Relaxed structures: bilayer ThTe2Br2

The layers stand free in vacuum.

The bilayer (8 Br, 8 Te and 4 Th atoms), relaxed in r2SCAN+rVV10:
20
Lattice="7.3318 0 0 -3.6659 6.9896 0 0 0 25.92" pbc="T T F"
Te 7.186 0 7.032
Br 4.87 2.988 7.788
Br 1.204 4.001 7.788
Te 2.097 0 8.607
Th -0.179 2.065 9.506
Th 3.487 4.925 9.506
Te 4.872 0 10.408
Br 2.098 3.003 11.226
Br -1.568 3.987 11.226
Te 7.133 0 11.977
Te 2.568 0 13.943
Br 0.271 3.003 14.694
Br 3.937 3.987 14.694
Te 4.829 0 15.512
Th 2.548 2.065 16.414
Th -1.118 4.925 16.414
Te 0.272 0 17.313
Br 4.831 2.988 18.132
Br 1.165 4.001 18.132
Te 2.514 0 18.888

One layer alone (4 Br, 4 Te and 2 Th atoms), relaxed in r2SCAN+rVV10:
10
Lattice="7.3318 0 0 -3.6659 6.9896 0 0 0 25.92" pbc="T T F"
Te 2.568 0 13.936
Br 0.26 2.986 14.7
Br 3.926 4.004 14.7
Te 4.818 0 15.492
Th 2.548 2.061 16.413
Th -1.118 4.929 16.413
Te 0.28 0 17.336
Br 4.836 2.987 18.127
Br 1.17 4.003 18.127
Te 2.53 0 18.89
